Relaxed structures from a DFT study of phenol adsorbed on bare TiN(100)

They can include metastable forms and reference structures, such as a clean host or a free molecule. Learned potentials proposed many of the starting structures, and made any amorphous part.

A slab (C6H6N52OTi52), relaxed in r2SCAN+rVV10 with the first 52 atoms held:
117
Lattice="10.77 0 0 0 10.77 0 0 0 27" pbc="T T F"
N 0 0 5
Ti 2.071 0.414 5
N 4.142 0.828 5
Ti 6.213 1.243 5
N 8.285 1.657 5
Ti 10.356 2.071 5
N 1.657 2.485 5
Ti 3.728 2.9 5
N 5.799 3.314 5
Ti 7.87 3.728 5
N 9.941 4.142 5
Ti 1.243 4.557 5
N 3.314 4.971 5
Ti 5.385 5.385 5
N 7.456 5.799 5
Ti 9.527 6.213 5
N 0.828 6.628 5
Ti 2.9 7.042 5
N 4.971 7.456 5
Ti 7.042 7.87 5
N 9.113 8.285 5
Ti 0.414 8.699 5
N 2.485 9.113 5
Ti 4.557 9.527 5
N 6.628 9.941 5
Ti 8.699 10.356 5
Ti 0 0 7.112
N 2.071 0.414 7.112
Ti 4.142 0.828 7.112
N 6.213 1.243 7.112
Ti 8.285 1.657 7.112
N 10.356 2.071 7.112
Ti 1.657 2.485 7.112
N 3.728 2.9 7.112
Ti 5.799 3.314 7.112
N 7.87 3.728 7.112
Ti 9.941 4.142 7.112
N 1.243 4.557 7.112
Ti 3.314 4.971 7.112
N 5.385 5.385 7.112
Ti 7.456 5.799 7.112
N 9.527 6.213 7.112
Ti 0.828 6.628 7.112
N 2.9 7.042 7.112
Ti 4.971 7.456 7.112
N 7.042 7.87 7.112
Ti 9.113 8.285 7.112
N 0.414 8.699 7.112
Ti 2.485 9.113 7.112
N 4.557 9.527 7.112
Ti 6.628 9.941 7.112
N 8.699 10.356 7.112
N 0 0.001 9.234
Ti 2.064 0.412 9.223
N 4.142 0.828 9.238
Ti 6.218 1.241 9.223
N 8.285 1.657 9.24
Ti 10.355 2.06 9.232
N 1.657 2.485 9.239
Ti 3.731 2.899 9.219
N 5.801 3.312 9.239
Ti 7.871 3.726 9.222
N 9.941 4.14 9.24
Ti 1.242 4.556 9.22
N 3.314 4.97 9.238
Ti 5.386 5.383 9.219
N 7.457 5.799 9.239
Ti 9.528 6.217 9.224
N 0.826 6.63 9.243
Ti 2.896 7.041 9.22
N 4.971 7.456 9.238
Ti 7.045 7.874 9.226
N 9.113 8.286 9.236
Ti 0.409 8.707 9.241
N 2.485 9.113 9.239
Ti 4.558 9.528 9.221
N 6.629 9.942 9.239
Ti 8.706 10.356 9.221
Ti 4.142 0.829 11.227
Ti 8.28 1.648 11.242
Ti 1.661 2.491 11.23
Ti 5.8 3.313 11.229
Ti 9.94 4.137 11.23
Ti 3.316 4.971 11.229
Ti 7.457 5.795 11.228
Ti 0.828 6.616 11.233
Ti 4.975 7.454 11.227
Ti 9.096 8.286 11.236
Ti 2.504 9.11 11.225
Ti 6.619 9.941 11.243
Ti 0.012 0.027 11.264
N 8.691 10.357 11.316
N 2.082 0.417 11.372
N 6.21 1.244 11.373
N 10.357 2.077 11.386
N 3.73 2.9 11.383
N 7.868 3.728 11.388
N 1.244 4.558 11.386
N 5.385 5.383 11.385
N 9.526 6.21 11.391
N 2.902 7.039 11.382
N 7.038 7.865 11.371
N 0.419 8.692 11.421
N 4.553 9.524 11.388
H 0.318 9.497 13.322
O 0.032 10.378 13.652
H 9.404 8.143 14.051
C 9.498 10.294 14.065
H 9.364 1.656 14.215
C 8.848 9.071 14.171
C 8.818 0.722 14.281
C 7.474 9.052 14.412
C 7.453 0.686 14.525
H 6.958 8.101 14.46
C 6.768 10.239 14.563
H 6.912 1.615 14.667
H 5.699 10.219 14.738

A slab (C6H6N52OTi52), relaxed in r2SCAN+rVV10 with the first 52 atoms held:
117
Lattice="10.77 0 0 0 10.77 0 0 0 27" pbc="T T F"
N 0 0 5
Ti 2.071 0.414 5
N 4.142 0.828 5
Ti 6.213 1.243 5
N 8.285 1.657 5
Ti 10.356 2.071 5
N 1.657 2.485 5
Ti 3.728 2.9 5
N 5.799 3.314 5
Ti 7.87 3.728 5
N 9.941 4.142 5
Ti 1.243 4.557 5
N 3.314 4.971 5
Ti 5.385 5.385 5
N 7.456 5.799 5
Ti 9.527 6.213 5
N 0.828 6.628 5
Ti 2.9 7.042 5
N 4.971 7.456 5
Ti 7.042 7.87 5
N 9.113 8.285 5
Ti 0.414 8.699 5
N 2.485 9.113 5
Ti 4.557 9.527 5
N 6.628 9.941 5
Ti 8.699 10.356 5
Ti 0 0 7.112
N 2.071 0.414 7.112
Ti 4.142 0.828 7.112
N 6.213 1.243 7.112
Ti 8.285 1.657 7.112
N 10.356 2.071 7.112
Ti 1.657 2.485 7.112
N 3.728 2.9 7.112
Ti 5.799 3.314 7.112
N 7.87 3.728 7.112
Ti 9.941 4.142 7.112
N 1.243 4.557 7.112
Ti 3.314 4.971 7.112
N 5.385 5.385 7.112
Ti 7.456 5.799 7.112
N 9.527 6.213 7.112
Ti 0.828 6.628 7.112
N 2.9 7.042 7.112
Ti 4.971 7.456 7.112
N 7.042 7.87 7.112
Ti 9.113 8.285 7.112
N 0.414 8.699 7.112
Ti 2.485 9.113 7.112
N 4.557 9.527 7.112
Ti 6.628 9.941 7.112
N 8.699 10.356 7.112
N 0 -0.001 9.239
Ti 2.072 0.415 9.22
N 4.143 0.828 9.238
Ti 6.215 1.241 9.223
N 8.285 1.655 9.244
Ti 10.354 2.07 9.22
N 1.656 2.486 9.238
Ti 3.728 2.902 9.219
N 5.8 3.315 9.24
Ti 7.87 3.73 9.224
N 9.939 4.145 9.24
Ti 1.241 4.557 9.219
N 3.314 4.972 9.238
Ti 5.386 5.39 9.226
N 7.455 5.799 9.24
Ti 9.522 6.222 9.231
N 0.828 6.628 9.239
Ti 2.901 7.042 9.221
N 4.972 7.456 9.239
Ti 7.049 7.871 9.221
N 9.113 8.284 9.234
Ti 0.406 8.697 9.223
N 2.485 9.113 9.238
Ti 4.561 9.524 9.224
N 6.629 9.941 9.235
Ti 8.698 10.346 9.241
Ti 0.013 0.006 11.226
Ti 4.138 0.831 11.227
Ti 8.283 1.667 11.234
Ti 1.656 2.49 11.228
Ti 5.798 3.312 11.229
Ti 9.94 4.146 11.23
Ti 3.315 4.972 11.228
Ti 7.447 5.802 11.246
Ti 0.835 6.628 11.23
Ti 4.965 7.455 11.244
Ti 2.487 9.111 11.226
Ti 6.612 9.938 11.231
N 7.035 7.867 11.312
Ti 9.132 8.266 11.264
N 2.071 0.417 11.384
N 6.21 1.244 11.39
N 10.358 2.074 11.384
N 3.727 2.901 11.384
N 7.87 3.726 11.392
N 1.243 4.556 11.382
N 5.38 5.381 11.369
N 9.533 6.209 11.384
N 2.897 7.041 11.387
N 0.424 8.702 11.373
N 4.552 9.531 11.374
N 8.699 10.363 11.423
H 8.858 9.555 13.353
O 8.967 8.627 13.653
C 7.752 8.136 14.059
H 6.741 10.037 14.082
H 8.549 6.152 14.166
C 7.654 6.757 14.244
C 6.64 8.957 14.184
C 5.391 8.377 14.409
C 6.407 6.195 14.478
C 5.264 6.998 14.532
H 4.515 9.011 14.47
H 6.32 5.122 14.598
H 4.292 6.551 14.696

A slab (C6H6N52OTi52), relaxed in r2SCAN+rVV10 with the first 52 atoms held:
117
Lattice="10.77 0 0 0 10.77 0 0 0 27" pbc="T T F"
N 0 0 5
Ti 2.071 0.414 5
N 4.142 0.828 5
Ti 6.213 1.243 5
N 8.285 1.657 5
Ti 10.356 2.071 5
N 1.657 2.485 5
Ti 3.728 2.9 5
N 5.799 3.314 5
Ti 7.87 3.728 5
N 9.941 4.142 5
Ti 1.243 4.557 5
N 3.314 4.971 5
Ti 5.385 5.385 5
N 7.456 5.799 5
Ti 9.527 6.213 5
N 0.828 6.628 5
Ti 2.9 7.042 5
N 4.971 7.456 5
Ti 7.042 7.87 5
N 9.113 8.285 5
Ti 0.414 8.699 5
N 2.485 9.113 5
Ti 4.557 9.527 5
N 6.628 9.941 5
Ti 8.699 10.356 5
Ti 0 0 7.112
N 2.071 0.414 7.112
Ti 4.142 0.828 7.112
N 6.213 1.243 7.112
Ti 8.285 1.657 7.112
N 10.356 2.071 7.112
Ti 1.657 2.485 7.112
N 3.728 2.9 7.112
Ti 5.799 3.314 7.112
N 7.87 3.728 7.112
Ti 9.941 4.142 7.112
N 1.243 4.557 7.112
Ti 3.314 4.971 7.112
N 5.385 5.385 7.112
Ti 7.456 5.799 7.112
N 9.527 6.213 7.112
Ti 0.828 6.628 7.112
N 2.9 7.042 7.112
Ti 4.971 7.456 7.112
N 7.042 7.87 7.112
Ti 9.113 8.285 7.112
N 0.414 8.699 7.112
Ti 2.485 9.113 7.112
N 4.557 9.527 7.112
Ti 6.628 9.941 7.112
N 8.699 10.356 7.112
N -0.001 0.002 9.234
Ti 2.064 0.416 9.222
N 4.141 0.829 9.239
Ti 6.212 1.243 9.221
N 8.285 1.657 9.24
Ti 10.362 2.063 9.232
N 1.657 2.486 9.241
Ti 3.725 2.895 9.226
N 5.799 3.313 9.238
Ti 7.872 3.728 9.219
N 9.943 4.14 9.24
Ti 1.243 4.553 9.225
N 3.313 4.97 9.24
Ti 5.385 5.383 9.22
N 7.457 5.798 9.238
Ti 9.529 6.215 9.22
N 0.828 6.63 9.244
Ti 2.898 7.042 9.222
N 4.97 7.457 9.238
Ti 7.042 7.87 9.22
N 9.113 8.286 9.239
Ti 0.413 8.709 9.24
N 2.484 9.114 9.235
Ti 4.553 9.53 9.223
N 6.629 9.942 9.239
Ti 8.707 10.358 9.223
Ti 4.147 0.83 11.243
Ti 8.278 1.658 11.229
Ti 5.798 3.312 11.228
Ti 9.942 4.14 11.229
Ti 3.315 4.973 11.229
Ti 7.457 5.795 11.228
Ti 0.83 6.619 11.234
Ti 4.974 7.454 11.228
Ti 9.102 8.28 11.228
Ti 2.5 9.115 11.226
Ti 6.626 9.944 11.227
Ti 10.752 0.017 11.265
N 2.077 0.417 11.312
Ti 1.666 2.483 11.252
N 6.216 1.244 11.386
N 10.348 2.076 11.381
N 3.734 2.903 11.365
N 7.869 3.729 11.383
N 1.243 4.56 11.393
N 5.386 5.384 11.385
N 9.525 6.212 11.384
N 2.903 7.041 11.389
N 7.042 7.868 11.384
N 0.416 8.694 11.423
N 4.559 9.524 11.379
N 8.688 10.353 11.374
H 0.303 9.557 13.414
O 0.162 10.496 13.65
C 1.349 0.283 14.06
H 0.462 2.231 14.098
H 2.446 9.204 14.142
C 1.382 1.669 14.205
C 2.494 10.288 14.225
C 3.711 0.16 14.459
C 2.598 2.294 14.452
C 3.772 1.544 14.554
H 2.631 3.373 14.55
H 4.613 10.337 14.553
H 4.721 2.037 14.724

A slab (C6H6N52OTi52), relaxed in r2SCAN+rVV10 with the first 52 atoms held:
117
Lattice="10.77 0 0 0 10.77 0 0 0 27" pbc="T T F"
N 0 0 5
Ti 2.071 0.414 5
N 4.142 0.828 5
Ti 6.213 1.243 5
N 8.285 1.657 5
Ti 10.356 2.071 5
N 1.657 2.485 5
Ti 3.728 2.9 5
N 5.799 3.314 5
Ti 7.87 3.728 5
N 9.941 4.142 5
Ti 1.243 4.557 5
N 3.314 4.971 5
Ti 5.385 5.385 5
N 7.456 5.799 5
Ti 9.527 6.213 5
N 0.828 6.628 5
Ti 2.9 7.042 5
N 4.971 7.456 5
Ti 7.042 7.87 5
N 9.113 8.285 5
Ti 0.414 8.699 5
N 2.485 9.113 5
Ti 4.557 9.527 5
N 6.628 9.941 5
Ti 8.699 10.356 5
Ti 0 0 7.112
N 2.071 0.414 7.112
Ti 4.142 0.828 7.112
N 6.213 1.243 7.112
Ti 8.285 1.657 7.112
N 10.356 2.071 7.112
Ti 1.657 2.485 7.112
N 3.728 2.9 7.112
Ti 5.799 3.314 7.112
N 7.87 3.728 7.112
Ti 9.941 4.142 7.112
N 1.243 4.557 7.112
Ti 3.314 4.971 7.112
N 5.385 5.385 7.112
Ti 7.456 5.799 7.112
N 9.527 6.213 7.112
Ti 0.828 6.628 7.112
N 2.9 7.042 7.112
Ti 4.971 7.456 7.112
N 7.042 7.87 7.112
Ti 9.113 8.285 7.112
N 0.414 8.699 7.112
Ti 2.485 9.113 7.112
N 4.557 9.527 7.112
Ti 6.628 9.941 7.112
N 8.699 10.356 7.112
N 10.768 -0.001 9.234
Ti 2.06 0.413 9.24
N 4.14 0.828 9.244
Ti 6.217 1.243 9.225
N 8.284 1.657 9.24
Ti 10.353 2.063 9.222
N 1.656 2.484 9.235
Ti 3.728 2.898 9.221
N 5.8 3.313 9.24
Ti 7.875 3.725 9.226
N 9.941 4.141 9.239
Ti 1.24 4.553 9.223
N 3.313 4.97 9.238
Ti 5.387 5.385 9.22
N 7.457 5.799 9.238
Ti 9.527 6.212 9.221
N 0.828 6.629 9.239
Ti 2.9 7.042 9.22
N 4.971 7.457 9.238
Ti 7.042 7.872 9.219
N 9.113 8.285 9.24
Ti 0.412 8.707 9.223
N 2.484 9.113 9.239
Ti 4.555 9.529 9.22
N 6.629 9.943 9.24
Ti 8.707 10.363 9.232
Ti 4.15 0.83 11.234
Ti 1.655 2.499 11.224
Ti 5.797 3.315 11.229
Ti 9.94 4.147 11.242
Ti 3.315 4.974 11.228
Ti 7.458 5.798 11.228
Ti 0.826 6.626 11.227
Ti 4.974 7.457 11.228
Ti 9.112 8.278 11.229
Ti 2.489 9.103 11.228
Ti 6.629 9.942 11.229
Ti 8.286 1.666 11.253
N 10.353 2.077 11.312
Ti 10.754 10.753 11.266
N 2.075 0.416 11.423
N 6.21 1.242 11.392
N 3.729 2.903 11.388
N 7.867 3.734 11.364
N 1.245 4.559 11.38
N 5.386 5.386 11.385
N 9.526 6.216 11.386
N 2.901 7.042 11.384
N 7.04 7.87 11.383
N 0.416 8.689 11.374
N 4.558 9.525 11.384
N 8.693 10.348 11.38
H 1.186 0.321 13.443
O 0.243 0.172 13.651
H 8.498 0.442 14.071
C 10.437 1.351 14.06
C 9.049 1.368 14.189
C 0.417 2.504 14.24
H 1.502 2.47 14.164
C 8.407 2.575 14.439
H 7.327 2.596 14.526
C 10.529 3.713 14.474
C 9.143 3.757 14.557
H 0.341 4.621 14.58
H 8.639 4.7 14.727

A slab (C6H6N52OTi52), relaxed in rev-vdW-DF2 with the first 52 atoms held:
117
Lattice="10.7851 0 0 0 10.7851 0 0 0 27.0378" pbc="T T F"
N 0 0 5.007
Ti 2.074 0.415 5.007
N 4.148 0.829 5.007
Ti 6.222 1.245 5.007
N 8.297 1.659 5.007
Ti 10.37 2.074 5.007
N 1.659 2.489 5.007
Ti 3.733 2.904 5.007
N 5.807 3.319 5.007
Ti 7.881 3.733 5.007
N 9.955 4.148 5.007
Ti 1.245 4.563 5.007
N 3.319 4.978 5.007
Ti 5.393 5.393 5.007
N 7.466 5.807 5.007
Ti 9.54 6.222 5.007
N 0.829 6.637 5.007
Ti 2.904 7.052 5.007
N 4.978 7.466 5.007
Ti 7.052 7.881 5.007
N 9.126 8.297 5.007
Ti 0.415 8.711 5.007
N 2.489 9.126 5.007
Ti 4.563 9.54 5.007
N 6.637 9.955 5.007
Ti 8.711 10.37 5.007
Ti 0 0 7.122
N 2.074 0.415 7.122
Ti 4.148 0.829 7.122
N 6.222 1.245 7.122
Ti 8.297 1.659 7.122
N 10.37 2.074 7.122
Ti 1.659 2.489 7.122
N 3.733 2.904 7.122
Ti 5.807 3.319 7.122
N 7.881 3.733 7.122
Ti 9.955 4.148 7.122
N 1.245 4.563 7.122
Ti 3.319 4.978 7.122
N 5.393 5.393 7.122
Ti 7.466 5.807 7.122
N 9.54 6.222 7.122
Ti 0.829 6.637 7.122
N 2.904 7.052 7.122
Ti 4.978 7.466 7.122
N 7.052 7.881 7.122
Ti 9.126 8.297 7.122
N 0.415 8.711 7.122
Ti 2.489 9.126 7.122
N 4.563 9.54 7.122
Ti 6.637 9.955 7.122
N 8.711 10.37 7.122
N 0 0.002 9.246
Ti 2.066 0.413 9.232
Ti 6.227 1.243 9.232
Ti 10.369 2.064 9.241
Ti 3.736 2.903 9.229
Ti 7.882 3.73 9.233
Ti 1.244 4.563 9.229
Ti 5.393 5.392 9.228
Ti 9.541 6.224 9.231
Ti 2.901 7.051 9.23
Ti 7.053 7.884 9.234
N 9.126 8.298 9.247
Ti 0.411 8.72 9.248
Ti 4.563 9.541 9.23
Ti 8.718 10.374 9.232
N 4.147 0.829 9.252
N 8.297 1.659 9.252
N 1.659 2.489 9.253
N 5.808 3.317 9.252
N 9.955 4.146 9.254
N 3.318 4.978 9.252
N 7.467 5.807 9.252
N 0.828 6.64 9.257
N 4.977 7.467 9.251
N 2.488 9.126 9.253
N 6.638 9.956 9.251
Ti 4.147 0.83 11.241
Ti 1.664 2.495 11.244
Ti 5.807 3.318 11.243
Ti 9.954 4.145 11.245
Ti 3.32 4.979 11.244
Ti 7.467 5.803 11.243
Ti 0.829 6.627 11.248
Ti 4.981 7.465 11.242
Ti 9.11 8.296 11.241
Ti 2.504 9.124 11.242
Ti 0.011 0.024 11.277
Ti 8.29 1.652 11.259
Ti 6.629 9.955 11.253
N 8.704 10.371 11.334
N 2.084 0.418 11.386
N 6.218 1.245 11.384
N 10.372 2.081 11.398
N 3.735 2.905 11.397
N 7.879 3.734 11.403
N 1.246 4.565 11.4
N 5.392 5.391 11.398
N 9.538 6.22 11.403
N 2.905 7.05 11.397
N 7.05 7.878 11.392
N 0.416 8.706 11.437
N 4.56 9.538 11.401
H 0.239 9.519 13.402
O 10.775 10.438 13.68
C 9.462 10.454 14.103
H 9.473 1.82 14.179
H 9.218 8.304 14.156
C 8.862 0.921 14.278
C 8.727 9.279 14.255
C 7.495 0.988 14.541
C 7.352 9.362 14.506
H 6.769 8.443 14.59
C 6.728 10.603 14.63
H 7.019 1.964 14.66
H 5.655 10.659 14.814

A slab (C6H6N52OTi52), relaxed in vdW-DF2 with the first 52 atoms held:
117
Lattice="11.0371 0 0 0 11.0371 0 0 0 27.6696" pbc="T T F"
N 0 0 5.124
Ti 2.122 0.424 5.124
N 4.245 0.849 5.124
Ti 6.367 1.274 5.124
N 8.491 1.698 5.124
Ti 10.613 2.122 5.124
N 1.698 2.547 5.124
Ti 3.821 2.972 5.124
N 5.943 3.396 5.124
Ti 8.065 3.821 5.124
N 10.188 4.245 5.124
Ti 1.274 4.67 5.124
N 3.396 5.094 5.124
Ti 5.519 5.519 5.124
N 7.641 5.943 5.124
Ti 9.763 6.367 5.124
N 0.849 6.792 5.124
Ti 2.972 7.217 5.124
N 5.094 7.641 5.124
Ti 7.217 8.065 5.124
N 9.339 8.491 5.124
Ti 0.424 8.915 5.124
N 2.547 9.339 5.124
Ti 4.67 9.763 5.124
N 6.792 10.188 5.124
Ti 8.915 10.613 5.124
Ti 0 0 7.288
N 2.122 0.424 7.288
Ti 4.245 0.849 7.288
N 6.367 1.274 7.288
Ti 8.491 1.698 7.288
N 10.613 2.122 7.288
Ti 1.698 2.547 7.288
N 3.821 2.972 7.288
Ti 5.943 3.396 7.288
N 8.065 3.821 7.288
Ti 10.188 4.245 7.288
N 1.274 4.67 7.288
Ti 3.396 5.094 7.288
N 5.519 5.519 7.288
Ti 7.641 5.943 7.288
N 9.763 6.367 7.288
Ti 0.849 6.792 7.288
N 2.972 7.217 7.288
Ti 5.094 7.641 7.288
N 7.217 8.065 7.288
Ti 9.339 8.491 7.288
N 0.424 8.915 7.288
Ti 2.547 9.339 7.288
N 4.67 9.763 7.288
Ti 6.792 10.188 7.288
N 8.915 10.613 7.288
Ti 6.373 1.274 9.449
Ti 3.823 2.971 9.447
Ti 1.274 4.668 9.446
Ti 5.519 5.518 9.447
Ti 9.765 6.368 9.446
Ti 2.97 7.215 9.448
Ti 7.216 8.066 9.448
Ti 4.667 9.764 9.445
N 0.001 0.001 9.475
Ti 2.109 0.422 9.455
N 4.244 0.848 9.481
N 8.491 1.698 9.476
Ti 10.612 2.107 9.462
N 1.698 2.547 9.481
N 5.944 3.395 9.479
Ti 8.066 3.818 9.451
N 10.189 4.242 9.481
N 3.396 5.094 9.479
N 7.642 5.942 9.48
N 0.848 6.795 9.484
N 5.094 7.641 9.479
N 9.339 8.491 9.474
Ti 0.423 8.928 9.465
N 2.546 9.339 9.481
N 6.793 10.188 9.477
Ti 8.927 10.618 9.456
Ti 4.245 0.849 11.514
Ti 8.48 1.696 11.521
Ti 1.705 2.554 11.515
Ti 5.94 3.395 11.515
Ti 10.189 4.243 11.513
Ti 3.397 5.096 11.515
Ti 7.643 5.938 11.515
Ti 0.848 6.786 11.518
Ti 5.099 7.639 11.514
Ti 9.326 8.484 11.503
Ti 2.561 9.334 11.514
Ti 6.785 10.187 11.511
Ti 0.009 0.018 11.564
N 2.132 0.427 11.646
N 6.366 1.272 11.649
N 8.905 10.609 11.611
N 10.613 2.13 11.652
N 3.822 2.972 11.653
N 8.064 3.822 11.657
N 1.275 4.671 11.655
N 5.519 5.518 11.653
N 9.762 6.366 11.655
N 2.974 7.215 11.652
N 7.217 8.064 11.653
N 0.426 8.907 11.682
N 4.669 9.761 11.655
H 0.226 9.866 13.966
O 10.991 10.804 14.017
H 9.782 2.005 14.501
C 9.712 10.897 14.594
C 9.177 1.143 14.751
H 9.403 8.77 14.803
C 8.973 9.759 14.925
C 7.865 1.279 15.219
H 7.442 2.27 15.331
C 7.659 9.911 15.39
C 7.098 0.148 15.529
H 7.077 9.029 15.63
H 6.08 0.26 15.877
